Relaxed structures from a DFT study of the Σ27 (552)[1-10] symmetric tilt grain boundary in CsCl-type NiAl

They can include metastable forms and reference structures, such as a clean host or a free molecule. Learned potentials proposed many of the starting structures, and made any amorphous part.

One form of the boundary (60 Al and 60 Ni atoms), relaxed in r2SCAN:
120
Lattice="4.05 0 0 0 14.8805 0 0 0 24.3076" pbc="T T T"
Al 3.037 0.825 0.017
Ni 1.012 14.36 0.326
Al 1.012 6.866 0.391
Al 3.037 13.017 0.724
Ni 3.037 5.477 0.824
Ni 1.012 11.676 1.09
Al 1.012 4.129 1.21
Al 3.037 10.265 1.439
Ni 3.037 2.729 1.667
Ni 1.012 8.824 1.887
Al 1.012 1.321 2.015
Al 3.037 7.408 2.307
Ni 3.037 14.874 2.488
Al 1.012 13.551 2.682
Ni 1.012 6.068 2.808
Ni 3.037 12.187 3.066
Al 3.037 4.666 3.208
Al 1.012 10.772 3.367
Ni 1.012 3.253 3.476
Ni 3.037 9.39 3.632
Al 3.037 1.93 4.014
Al 1.012 8.169 4.272
Ni 1.012 0.491 4.399
Ni 3.037 6.664 4.65
Ni 1.012 12.635 4.849
Al 3.037 13.984 5.024
Al 1.012 5.106 5.078
Al 3.037 11.176 5.244
Al 1.012 2.468 5.83
Ni 3.037 8.698 6.068
Ni 3.037 1.139 6.3
Ni 1.012 7.087 6.267
Al 1.012 9.642 6.837
Al 3.037 3.498 7.161
Al 1.012 12.396 7.301
Ni 1.012 4.801 7.466
Al 3.037 6.389 7.513
Ni 3.037 10.972 7.477
Al 1.012 0.33 7.79
Ni 3.037 13.765 7.812
Ni 1.012 7.695 8.5
Ni 3.037 1.51 8.705
Al 3.037 9.012 8.709
Al 1.012 2.941 8.983
Ni 1.012 10.523 9.142
Ni 3.037 4.428 9.349
Al 3.037 11.951 9.55
Ni 1.012 13.328 9.638
Al 1.012 5.735 9.783
Ni 3.037 7.116 10.197
Al 3.037 14.559 10.192
Ni 1.012 1.041 10.488
Al 1.012 8.58 10.682
Al 3.037 2.448 10.917
Ni 3.037 10.001 11.009
Ni 1.012 3.808 11.293
Al 1.012 11.376 11.431
Al 3.037 5.193 11.718
Ni 3.037 12.716 11.882
Ni 1.012 6.605 12.141
Al 1.012 14.055 12.171
Ni 3.037 0.521 12.48
Al 3.037 8.014 12.545
Al 1.012 1.863 12.878
Ni 1.012 9.403 12.977
Ni 3.037 3.205 13.244
Al 3.037 10.752 13.364
Al 1.012 4.616 13.593
Ni 1.012 12.151 13.821
Ni 3.037 6.056 14.041
Al 3.037 13.559 14.168
Al 1.012 7.473 14.461
Ni 1.012 0.007 14.642
Al 3.037 1.33 14.836
Ni 3.037 8.813 14.962
Ni 1.012 2.693 15.22
Al 1.012 10.214 15.362
Al 3.037 4.109 15.521
Ni 3.037 11.628 15.63
Ni 1.012 5.49 15.786
Al 1.012 12.95 16.168
Al 3.037 6.711 16.426
Ni 3.037 14.39 16.553
Ni 1.012 8.216 16.804
Ni 3.037 2.246 17.003
Al 1.012 0.896 17.178
Al 3.037 9.774 17.232
Al 1.012 3.705 17.398
Al 3.037 12.412 17.984
Ni 1.012 6.182 18.222
Ni 3.037 7.793 18.421
Ni 1.012 13.742 18.453
Al 3.037 5.239 18.991
Al 1.012 11.383 19.315
Al 3.037 2.484 19.454
Ni 1.012 3.909 19.631
Ni 3.037 10.08 19.62
Al 1.012 8.492 19.666
Al 3.037 14.551 19.944
Ni 1.012 1.115 19.966
Ni 3.037 7.186 20.654
Al 1.012 5.868 20.863
Ni 1.012 13.371 20.859
Al 3.037 11.94 21.137
Ni 3.037 4.357 21.296
Ni 1.012 10.452 21.503
Al 1.012 2.93 21.703
Ni 3.037 1.552 21.792
Al 3.037 9.145 21.937
Al 1.012 0.322 22.346
Ni 1.012 7.765 22.35
Ni 3.037 13.839 22.642
Al 3.037 6.301 22.835
Al 1.012 12.433 23.07
Ni 1.012 4.88 23.163
Ni 3.037 11.072 23.447
Al 3.037 3.504 23.585
Al 1.012 9.687 23.871
Ni 1.012 2.165 24.036
Ni 3.037 8.276 24.294

One form of the boundary (60 Al and 60 Ni atoms), relaxed in r2SCAN:
120
Lattice="4.05 0 0 0 14.8805 0 0 0 24.2834" pbc="T T T"
Ni 3.037 0.634 0.032
Al 3.037 8.081 0.101
Al 1.012 14.138 0.383
Ni 1.012 6.7 0.469
Al 3.037 5.336 0.834
Ni 3.037 12.769 0.766
Ni 1.012 3.988 1.197
Al 1.012 11.398 1.197
Al 3.037 2.613 1.544
Ni 3.037 9.996 1.685
Ni 1.012 1.206 1.946
Al 1.012 8.569 2.078
Al 3.037 14.692 2.34
Ni 3.037 7.168 2.488
Ni 1.012 13.388 2.759
Al 1.012 5.873 2.87
Al 3.037 12.032 3.063
Ni 3.037 4.527 3.239
Al 1.012 3.108 3.484
Ni 1.012 10.562 3.481
Ni 3.037 1.744 3.746
Al 3.037 9.019 3.969
Al 1.012 0.492 4.289
Ni 1.012 7.682 4.545
Ni 3.037 13.907 4.73
Ni 1.012 4.866 5.087
Ni 3.037 11.022 5.116
Al 1.012 12.479 5.121
Al 3.037 6.344 5.299
Al 3.037 3.537 5.444
Al 1.012 9.84 5.854
Ni 3.037 1.173 6.195
Ni 1.012 14.481 6.343
Ni 3.037 8.598 6.376
Al 1.012 2.372 6.753
Al 1.012 5.147 7.432
Al 3.037 11.023 7.363
Ni 1.012 12.4 7.63
Al 3.037 13.954 7.669
Ni 3.037 6.601 7.953
Al 1.012 7.971 7.956
Ni 1.012 0.575 8.438
Al 3.037 1.925 8.594
Ni 3.037 9.128 8.844
Ni 1.012 3.242 9.131
Al 1.012 10.559 9.13
Al 3.037 4.626 9.389
Ni 3.037 12.048 9.477
Ni 1.012 6.014 9.719
Al 1.012 13.435 9.81
Ni 3.037 14.811 10.149
Al 3.037 7.278 10.308
Ni 1.012 8.648 10.601
Al 1.012 1.313 10.654
Ni 3.037 2.73 10.971
Al 3.037 10.086 11.042
Al 1.012 4.114 11.416
Ni 1.012 11.507 11.375
Al 3.037 12.871 11.766
Ni 3.037 5.435 11.871
Al 1.012 6.799 12.243
Ni 1.012 14.246 12.173
Al 3.037 0.742 12.525
Ni 3.037 8.18 12.611
Ni 1.012 2.111 12.907
Al 1.012 9.545 12.976
Al 3.037 3.482 13.339
Ni 3.037 10.893 13.339
Al 1.012 12.268 13.686
Ni 1.012 4.884 13.827
Ni 3.037 13.674 14.087
Al 3.037 6.312 14.22
Al 1.012 0.188 14.482
Ni 1.012 7.713 14.63
Ni 3.037 1.493 14.9
Al 3.037 9.007 15.012
Al 1.012 2.848 15.205
Ni 1.012 10.353 15.38
Ni 3.037 4.319 15.622
Al 3.037 11.772 15.626
Ni 1.012 13.137 15.888
Al 1.012 5.862 16.111
Al 3.037 14.389 16.43
Ni 3.037 7.198 16.687
Ni 1.012 0.973 16.872
Ni 3.037 10.014 17.229
Al 3.037 2.402 17.263
Ni 1.012 3.859 17.258
Al 1.012 8.536 17.441
Al 1.012 11.343 17.586
Al 3.037 5.04 17.996
Ni 1.012 13.708 18.337
Ni 3.037 0.399 18.485
Ni 1.012 6.283 18.518
Al 3.037 12.509 18.895
Al 1.012 3.857 19.504
Al 3.037 9.733 19.573
Al 1.012 0.926 19.81
Ni 3.037 2.481 19.772
Al 3.037 6.91 20.098
Ni 1.012 8.28 20.095
Ni 3.037 14.306 20.58
Al 1.012 12.956 20.736
Ni 1.012 5.752 20.986
Al 3.037 4.321 21.272
Ni 3.037 11.638 21.272
Al 1.012 10.255 21.531
Ni 1.012 2.832 21.619
Ni 3.037 8.866 21.861
Al 3.037 1.445 21.952
Ni 1.012 0.069 22.291
Al 1.012 7.602 22.45
Ni 3.037 6.233 22.743
Al 3.037 13.568 22.796
Ni 1.012 12.151 23.113
Al 1.012 4.794 23.184
Ni 3.037 3.374 23.517
Al 3.037 10.767 23.558
Al 1.012 2.01 23.908
Ni 1.012 9.445 24.013

One form of the boundary (122 Al and 122 Ni atoms), relaxed in r2SCAN:
244
Lattice="8.0999 0 0 4.05 14.8805 0 0 0 24.4031" pbc="T T T"
Ni 0.856 0 0.257
Al 4.912 7.46 0.33
Al 8.969 7.462 0.335
Ni 4.911 0.046 0.408
Ni 2.895 6.074 0.679
Al 6.94 13.536 0.729
Al 10.98 13.536 0.712
Ni 6.943 6.109 0.791
Al 4.931 4.714 1.142
Al 8.963 4.69 1.102
Ni 4.912 12.148 1.058
Ni 8.96 12.159 1.197
Ni 2.902 3.335 1.41
Al 6.936 10.747 1.523
Al 10.977 10.737 1.491
Ni 6.937 3.327 1.577
Al 0.868 1.967 1.838
Al 4.932 1.984 1.939
Ni 4.899 9.388 1.853
Ni 8.943 9.402 1.882
Al 2.887 8.024 2.23
Ni 2.913 0.626 2.27
Ni 6.931 0.619 2.328
Al 6.937 8.038 2.318
Al 4.904 14.082 2.612
Ni 4.948 6.613 2.725
Ni 8.985 6.596 2.681
Al 8.954 14.057 2.728
Al 2.902 5.217 2.998
Ni 6.889 12.63 3.042
Ni 11.014 12.684 2.969
Al 6.972 5.283 3.109
Al 4.895 11.328 3.358
Ni 4.976 3.931 3.507
Ni 8.953 3.882 3.455
Al 8.979 11.338 3.479
Al 2.941 2.562 3.79
Ni 2.89 9.893 3.968
Ni 6.98 9.948 4.029
Ni 0.928 1.129 4.111
Al 6.961 2.473 4.054
Al 8.951 8.532 4.141
Al 4.885 8.58 4.169
Ni 4.845 1.114 4.255
Ni 2.942 7.107 4.433
Al 6.899 14.551 4.46
Ni 6.873 7.216 4.621
Al 10.897 14.545 4.577
Ni 4.894 13.278 4.972
Ni 2.955 4.672 5.347
Al 9.03 6.075 5.348
Al 10.968 11.957 5.336
Ni 7.037 4.627 5.411
Al 4.955 5.983 5.365
Ni 5.034 10.631 5.545
Al 7.098 12.068 5.458
Al 1.198 3.092 5.674
Al 4.886 3.129 5.744
Ni 9.069 10.444 5.692
Ni 8.867 13.786 5.832
Al 0.366 0.689 6.337
Al 2.348 8.464 6.279
Ni 6.049 1.058 6.423
Ni 8.013 8.341 6.43
Al 3.545 0.934 6.564
Al 5.495 8.665 6.716
Ni 11.302 13.642 7.1
Al 7.146 3.068 7.183
Ni 3.204 10.474 7.186
Ni 7.085 10.499 7.209
Ni 3.059 3.147 7.295
Ni 9.04 4.643 7.407
Al 7.149 6.14 7.412
Al 5.105 12.02 7.447
Ni 5.265 4.661 7.52
Al 9.281 11.966 7.489
Al 3.124 5.73 7.679
Ni 7.239 13.231 7.896
Ni 9.302 7.15 8.222
Al 9.288 14.558 8.265
Ni 5.154 7.077 8.424
Al 5.255 14.492 8.448
Ni 7.296 1.062 8.6
Al 3.235 8.5 8.71
Al 7.225 8.523 8.725
Ni 9.268 9.81 8.66
Ni 3.139 1.032 8.845
Al 5.116 2.459 8.812
Al 1.206 2.516 8.858
Ni 5.191 9.903 8.964
Ni 7.221 3.871 9.396
Al 3.155 11.298 9.395
Al 7.265 11.263 9.431
Ni 3.201 3.837 9.56
Al 9.257 5.217 9.751
Al 5.191 5.179 9.867
Ni 5.262 12.561 9.875
Ni 9.23 12.653 9.859
Ni 7.223 6.559 10.143
Al 11.287 14.009 10.127
Ni 3.157 6.567 10.177
Al 7.239 14.017 10.271
Ni 5.227 0.573 10.545
Al 9.256 7.997 10.529
Ni 1.128 0.61 10.593
Al 5.215 7.979 10.64
Al 7.225 1.936 10.896
Ni 3.207 9.35 10.994
Ni 7.23 9.354 11.026
Al 3.185 1.917 11.061
Ni 1.134 3.302 11.335
Al 9.266 10.689 11.288
Ni 5.232 3.258 11.371
Al 5.207 10.698 11.407
Al 7.236 4.676 11.736
Ni 11.269 12.112 11.683
Al 3.185 4.657 11.794
Ni 7.24 12.086 11.775
Ni 9.259 6.066 12.076
Al 9.267 13.505 12.133
Ni 5.219 6.049 12.18
Al 5.204 13.48 12.156
Ni 7.244 0 12.459
Al 3.181 7.418 12.537
Al 7.238 7.421 12.531
Ni 7.239 14.835 12.609
Al 1.17 1.345 12.913
Al 5.21 1.345 12.93
Ni 9.255 8.806 12.881
Ni 5.207 8.772 12.993
Ni 7.238 2.732 13.259
Al 3.187 10.19 13.304
Al 7.219 10.166 13.343
Ni 3.19 2.721 13.398
Ni 9.248 11.546 13.611
Al 1.173 4.144 13.692
Al 5.214 4.134 13.725
Ni 5.213 11.554 13.778
Al 11.282 12.913 14.04
Ni 3.206 5.479 14.083
Ni 7.251 5.492 14.054
Al 7.218 12.897 14.141
Al 9.263 6.856 14.431
Al 5.213 6.842 14.52
Ni 5.219 14.262 14.53
Ni 9.237 14.254 14.471
Al 7.246 0.799 14.813
Al 3.196 0.823 14.929
Ni 3.165 8.285 14.882
Ni 7.202 8.268 14.927
Ni 1.136 2.196 15.17
Ni 5.261 2.251 15.244
Al 9.248 9.663 15.2
Al 5.178 9.597 15.311
Al 7.255 3.553 15.559
Al 3.171 3.542 15.68
Ni 7.174 10.949 15.708
Ni 3.197 10.998 15.656
Al 9.209 12.319 15.991
Ni 5.17 4.933 16.23
Ni 9.259 4.988 16.169
Al 3.199 6.349 16.342
Al 5.189 12.408 16.255
Ni 11.222 13.752 16.313
Al 7.265 6.301 16.37
Ni 7.305 13.767 16.457
Ni 9.208 7.774 16.635
Al 5.251 0.329 16.662
Al 1.253 0.335 16.779
Ni 5.277 7.665 16.823
Ni 7.256 1.603 17.173
Al 1.181 2.923 17.538
Al 3.12 8.806 17.549
Ni 9.195 10.209 17.548
Al 7.195 8.897 17.567
Ni 5.113 10.254 17.613
Al 5.052 2.813 17.66
Ni 7.116 4.25 17.747
Ni 3.081 4.437 17.893
Al 7.264 11.752 17.945
Al 10.952 11.788 17.875
Ni 3.282 1.094 18.034
Al 9.802 6.416 18.481
Al 11.784 14.191 18.539
Ni 4.137 6.54 18.632
Ni 6.101 13.822 18.625
Al 8.604 13.946 18.765
Al 6.655 6.216 18.918
Ni 0.848 1.239 19.302
Ni 5.065 4.382 19.41
Ni 8.946 4.406 19.387
Al 5.004 11.813 19.384
Ni 9.091 11.734 19.496
Al 7.045 2.861 19.649
Al 5.001 8.74 19.613
Ni 3.11 10.238 19.608
Al 2.869 2.915 19.69
Ni 6.885 10.22 19.722
Al 9.026 9.15 19.88
Ni 4.911 1.65 20.098
Ni 2.848 7.73 20.424
Al 2.862 0.323 20.467
Al 6.894 0.388 20.65
Ni 6.995 7.803 20.626
Ni 4.854 13.819 20.802
Ni 2.882 5.071 20.862
Al 4.925 6.357 20.926
Al 8.915 6.381 20.912
Al 7.034 12.421 21.013
Ni 9.01 13.849 21.047
Al 10.944 12.365 21.059
Ni 6.959 4.977 21.166
Al 4.885 3.618 21.633
Al 8.995 3.582 21.596
Ni 4.929 11.009 21.598
Ni 8.949 11.044 21.761
Al 2.893 9.664 21.953
Ni 2.92 2.228 22.06
Ni 6.888 2.319 22.076
Al 6.959 9.702 22.069
Al 0.862 0.872 22.329
Ni 4.927 8.322 22.344
Ni 8.993 8.314 22.379
Al 4.911 0.864 22.473
Al 2.894 6.883 22.731
Ni 6.923 14.307 22.746
Al 6.935 6.902 22.841
Ni 11.022 14.27 22.794
Al 4.925 12.945 23.098
Ni 4.92 5.526 23.227
Ni 8.943 5.531 23.195
Al 8.964 12.963 23.262
Al 2.883 4.191 23.49
Ni 11.016 11.578 23.537
Al 6.943 4.182 23.609
Ni 6.918 11.622 23.573
Ni 0.881 2.769 23.884
Al 4.914 10.205 23.938
Ni 4.91 2.794 23.977
Al 8.965 10.224 23.996
Al 2.883 1.376 24.335
Ni 2.891 8.814 24.277
Al 6.946 1.401 24.357
Ni 6.931 8.832 24.381

One form of the boundary (62 Al and 62 Ni atoms), relaxed in r2SCAN:
124
Lattice="4.05 0 0 0 14.8805 0 0 0 25.0042" pbc="T T T"
Ni 2.025 3.159 0.082
Ni 0 9.306 0.362
Al 0 1.777 0.463
Ni 2.025 0.414 0.744
Al 2.025 7.893 0.844
Al 0 13.961 1.14
Ni 0 6.492 1.288
Ni 2.025 12.618 1.529
Al 2.025 5.104 1.669
Al 0 11.249 1.911
Ni 0 3.71 2.022
Ni 2.025 9.885 2.282
Al 2.025 2.318 2.408
Al 0 8.517 2.742
Ni 0 0.955 2.779
Al 2.025 14.53 3.125
Ni 2.025 7.127 3.166
Ni 0 13.175 3.54
Al 0 5.646 3.555
Al 2.025 11.784 3.824
Ni 2.025 4.172 4.016
Al 0 2.823 4.324
Ni 0 10.478 4.338
Al 2.025 9.077 4.69
Ni 2.025 1.535 4.873
Ni 0 7.643 5.016
Al 0 0.18 5.16
Al 2.025 6.128 5.412
Ni 2.025 13.669 5.37
Ni 0 4.675 5.756
Al 0 12.472 5.997
Ni 2.025 11.118 6.097
Al 2.025 3.49 6.648
Ni 0 2.102 6.67
Al 0 9.486 6.697
Ni 2.025 7.989 6.873
Al 2.025 0.554 7.108
Al 0 6.626 7.159
Ni 2.025 12.969 7.949
Ni 0 4.185 8.191
Ni 2.025 10.085 8.16
Al 0 11.47 8.443
Al 2.025 5.455 8.665
Al 0 14.125 8.89
Al 0 1.991 9.331
Ni 2.025 0.52 9.443
Ni 0 6.643 9.415
Al 2.025 8.083 9.4
Ni 0 9.478 9.877
Ni 2.025 3.323 10.004
Al 2.025 10.898 10.304
Al 0 4.65 10.573
Ni 0 12.239 10.734
Al 2.025 13.564 10.908
Ni 2.025 6.167 11.057
Ni 0 0.088 11.248
Al 0 7.607 11.502
Al 2.025 1.47 11.635
Ni 2.025 8.962 11.81
Ni 0 2.769 12.016
Al 0 10.312 12.222
Al 2.025 4.157 12.444
Ni 2.025 11.722 12.584
Ni 0 5.574 12.864
Al 0 13.103 12.965
Ni 2.025 14.467 13.246
Al 2.025 6.988 13.347
Al 0 0.92 13.642
Ni 0 8.389 13.79
Ni 2.025 2.262 14.031
Al 2.025 9.777 14.171
Al 0 3.631 14.413
Ni 0 11.171 14.524
Ni 2.025 4.995 14.784
Al 2.025 12.562 14.91
Al 0 6.364 15.244
Ni 0 13.925 15.281
Al 2.025 0.351 15.627
Ni 2.025 7.753 15.668
Ni 0 1.706 16.042
Al 0 9.235 16.057
Al 2.025 3.096 16.326
Ni 2.025 10.708 16.518
Ni 0 4.403 16.84
Al 0 12.057 16.826
Al 2.025 5.803 17.192
Ni 2.025 13.345 17.375
Ni 0 7.237 17.518
Al 0 14.701 17.662
Ni 2.025 1.211 17.872
Al 2.025 8.753 17.914
Ni 0 10.206 18.258
Al 0 2.409 18.499
Ni 2.025 3.763 18.599
Al 2.025 11.391 19.15
Al 0 5.395 19.199
Ni 0 12.779 19.172
Ni 2.025 6.892 19.375
Al 2.025 14.327 19.61
Al 0 8.255 19.661
Ni 2.025 1.912 20.451
Ni 2.025 4.796 20.662
Ni 0 10.695 20.693
Al 0 3.411 20.945
Al 2.025 9.426 21.167
Al 0 0.756 21.392
Al 0 12.89 21.833
Al 2.025 6.797 21.902
Ni 0 8.237 21.918
Ni 2.025 14.36 21.945
Ni 0 5.402 22.379
Ni 2.025 11.558 22.506
Al 2.025 3.983 22.806
Al 0 10.231 23.075
Ni 0 2.642 23.236
Al 2.025 1.316 23.41
Ni 2.025 8.714 23.559
Ni 0 14.792 23.75
Al 0 7.273 24.004
Al 2.025 13.411 24.137
Ni 2.025 5.918 24.312
Ni 0 12.112 24.518
Al 0 4.568 24.724
Al 2.025 10.724 24.946

The cleaved cell (122 Al and 122 Ni atoms, net moment 0.8 μB), relaxed in r2SCAN with forces of up to 0.11 eV/Å left:
244
Lattice="8.0999 0 0 4.05 14.8805 0 0 0 37.4031" pbc="T T F"
Al 7.203 3.089 6.876
Ni 3.152 3.157 6.992
Ni 3.16 10.639 6.992
Ni 7.199 10.64 7.003
Al 5.18 11.914 7.121
Al 9.229 11.906 7.106
Ni 5.21 4.471 7.326
Ni 9.196 4.471 7.314
Al 3.154 5.735 7.435
Al 7.201 5.808 7.445
Ni 7.206 13.229 7.659
Ni 11.252 13.233 7.65
Al 5.179 14.61 7.807
Al 9.228 14.618 7.798
Ni 5.169 7.074 8.026
Ni 9.235 7.073 8.007
Al 3.156 8.516 8.168
Al 7.202 8.518 8.176
Ni 7.203 1.065 8.314
Ni 3.152 1.017 8.356
Al 1.185 2.443 8.556
Al 5.123 2.443 8.559
Ni 5.18 9.863 8.635
Ni 9.23 9.865 8.604
Al 3.159 11.31 9.135
Al 7.2 11.314 9.146
Ni 7.206 3.839 9.154
Ni 3.156 3.882 9.215
Al 5.19 5.231 9.54
Al 9.217 5.233 9.525
Ni 5.175 12.693 9.539
Ni 9.235 12.707 9.493
Ni 3.153 6.619 9.844
Ni 7.2 6.629 9.874
Al 7.203 14.054 9.893
Al 11.258 14.061 9.873
Ni 1.134 0.556 10.214
Ni 5.179 0.561 10.207
Al 5.179 8.002 10.243
Al 9.229 8.005 10.214
Al 7.204 1.91 10.6
Ni 3.161 9.348 10.594
Ni 7.204 9.365 10.616
Al 3.157 1.917 10.655
Ni 1.117 3.281 11.011
Ni 5.187 3.28 11.026
Al 5.177 10.733 11.035
Al 9.234 10.734 10.971
Al 7.206 4.697 11.437
Ni 7.202 12.13 11.441
Ni 11.258 12.136 11.417
Al 3.155 4.685 11.456
Ni 5.187 6.099 11.831
Ni 9.228 6.111 11.802
Al 5.181 13.496 11.845
Al 9.231 13.509 11.799
Ni 7.207 0.01 12.184
Al 3.154 7.454 12.208
Al 7.201 7.461 12.222
Ni 7.216 14.868 12.233
Ni 9.221 8.835 12.547
Al 1.142 1.348 12.568
Al 5.176 1.366 12.587
Ni 5.176 8.81 12.62
Ni 7.213 2.734 12.938
Ni 3.149 2.735 13.024
Al 3.158 10.189 12.961
Al 7.187 10.188 12.987
Ni 9.234 11.549 13.285
Al 1.14 4.159 13.373
Al 5.179 4.159 13.388
Ni 5.171 11.555 13.448
Ni 3.168 5.505 13.745
Ni 7.213 5.508 13.737
Al 11.252 12.92 13.747
Al 7.187 12.911 13.797
Al 9.228 6.883 14.122
Ni 9.205 14.269 14.133
Al 5.181 6.873 14.177
Ni 5.182 14.277 14.2
Al 7.215 0.817 14.506
Al 3.165 0.839 14.578
Ni 3.134 8.3 14.576
Ni 7.173 8.291 14.614
Ni 1.114 2.201 14.838
Ni 5.226 2.267 14.895
Al 9.208 9.67 14.865
Al 5.15 9.607 14.966
Al 7.226 3.558 15.234
Al 3.142 3.554 15.33
Ni 3.157 10.98 15.34
Ni 7.138 10.961 15.367
Al 9.176 12.332 15.663
Ni 5.146 4.949 15.89
Ni 9.23 5.002 15.863
Al 5.151 12.42 15.924
Al 7.233 6.32 16.037
Al 3.173 6.359 16.009
Ni 11.181 13.773 16.001
Ni 7.272 13.782 16.106
Al 5.21 0.354 16.322
Ni 9.175 7.791 16.324
Al 1.23 0.347 16.449
Ni 5.242 7.683 16.487
Ni 7.227 1.612 16.876
Al 1.165 2.925 17.207
Al 3.089 8.814 17.228
Al 7.161 8.92 17.233
Ni 9.169 10.228 17.201
Al 5.026 2.834 17.312
Ni 5.078 10.271 17.269
Ni 7.102 4.268 17.417
Ni 3.06 4.44 17.554
Al 7.231 11.761 17.607
Al 10.921 11.805 17.551
Ni 3.257 1.108 17.706
Al 9.78 6.417 18.145
Al 11.779 14.194 18.214
Ni 4.117 6.54 18.295
Ni 6.086 13.833 18.294
Al 8.579 13.953 18.419
Al 6.622 6.232 18.577
Ni 0.828 1.251 18.99
Ni 5.037 4.385 19.08
Ni 8.938 4.41 19.059
Al 4.982 11.82 19.056
Ni 9.057 11.743 19.159
Al 7.025 2.869 19.303
Al 4.977 8.75 19.273
Ni 3.086 10.247 19.28
Al 2.852 2.928 19.369
Ni 6.862 10.229 19.397
Al 9.003 9.148 19.519
Ni 4.897 1.653 19.735
Al 2.844 0.334 20.145
Ni 2.825 7.731 20.087
Al 6.876 0.393 20.317
Ni 6.969 7.808 20.286
Ni 4.833 13.829 20.475
Ni 2.854 5.067 20.596
Al 4.898 6.365 20.588
Al 8.891 6.39 20.569
Al 7.009 12.435 20.68
Al 10.918 12.37 20.713
Ni 8.986 13.869 20.7
Ni 6.941 4.982 20.807
Al 4.857 3.621 21.3
Al 8.973 3.577 21.268
Ni 4.908 11.014 21.275
Ni 8.921 11.035 21.409
Al 2.871 9.664 21.615
Ni 6.863 2.331 21.71
Al 6.93 9.698 21.736
Ni 2.893 2.246 21.759
Al 0.845 0.878 22
Ni 4.897 8.324 22.008
Ni 8.968 8.317 22.024
Al 4.884 0.881 22.123
Al 2.87 6.897 22.41
Ni 6.912 14.325 22.444
Al 6.913 6.91 22.5
Ni 10.998 14.264 22.456
Ni 8.937 5.53 22.835
Al 4.908 12.95 22.766
Ni 4.884 5.542 22.879
Al 8.944 12.959 22.896
Al 2.864 4.196 23.206
Al 6.919 4.202 23.234
Ni 6.903 11.629 23.218
Ni 10.99 11.577 23.18
Ni 0.862 2.772 23.57
Ni 4.883 2.804 23.64
Al 4.897 10.21 23.62
Al 8.947 10.221 23.641
Al 2.866 1.39 24.046
Al 6.926 1.406 23.972
Ni 2.872 8.826 23.953
Ni 6.914 8.834 24.059
Ni 0.833 0.004 24.337
Ni 4.906 0.024 24.437
Al 4.89 7.477 24.401
Al 8.949 7.471 24.386
Ni 2.86 6.108 24.783
Ni 6.923 6.107 24.837
Al 10.975 13.508 24.787
Al 6.924 13.553 24.811
Ni 4.914 12.172 25.124
Al 4.892 4.741 25.201
Al 8.951 4.705 25.164
Ni 8.937 12.167 25.217
Ni 6.913 3.354 25.541
Al 10.982 10.769 25.525
Ni 2.887 3.344 25.598
Al 6.918 10.796 25.557
Al 0.855 1.966 25.925
Ni 8.942 9.423 25.93
Al 4.896 1.969 25.968
Ni 4.905 9.4 25.983
Ni 6.925 0.595 26.277
Al 2.879 8.028 26.346
Ni 2.88 0.607 26.428
Al 6.923 8.023 26.387
Ni 8.953 6.631 26.734
Al 4.905 14.083 26.707
Ni 4.909 6.667 26.804
Al 8.948 14.084 26.755
Al 2.875 5.287 27.116
Al 6.933 5.259 27.142
Ni 10.98 12.672 27.121
Ni 6.929 12.726 27.174
Ni 4.875 3.9 27.52
Ni 8.983 3.894 27.511
Al 4.906 11.347 27.464
Al 8.954 11.325 27.508
Al 6.932 2.521 27.841
Ni 2.913 9.962 27.851
Ni 6.9 9.971 27.872
Al 2.877 2.492 28.028
Ni 0.847 1.111 28.238
Al 8.955 8.608 28.213
Ni 4.912 1.125 28.283
Al 4.907 8.547 28.415
Al 10.978 14.606 28.58
Ni 2.865 7.177 28.683
Ni 6.947 7.153 28.711
Al 6.933 14.645 28.813
Ni 4.928 13.247 29.027
Ni 8.934 13.227 29.065
Al 4.908 5.841 29.183
Al 8.951 5.828 29.213
Ni 2.886 4.471 29.348
Ni 6.919 4.401 29.358
Al 6.931 11.91 29.576
Al 10.981 11.951 29.567
Ni 8.957 10.537 29.731
Ni 4.905 10.567 29.694
Al 0.859 3.089 29.873
Al 4.894 3.102 29.887
Ni 6.925 1.765 30.066
Al 2.891 9.205 30.205
Al 6.925 9.187 30.214
Ni 8.964 7.96 30.362
Al 0.567 0.238 30.501
Al 5.205 0.212 30.527
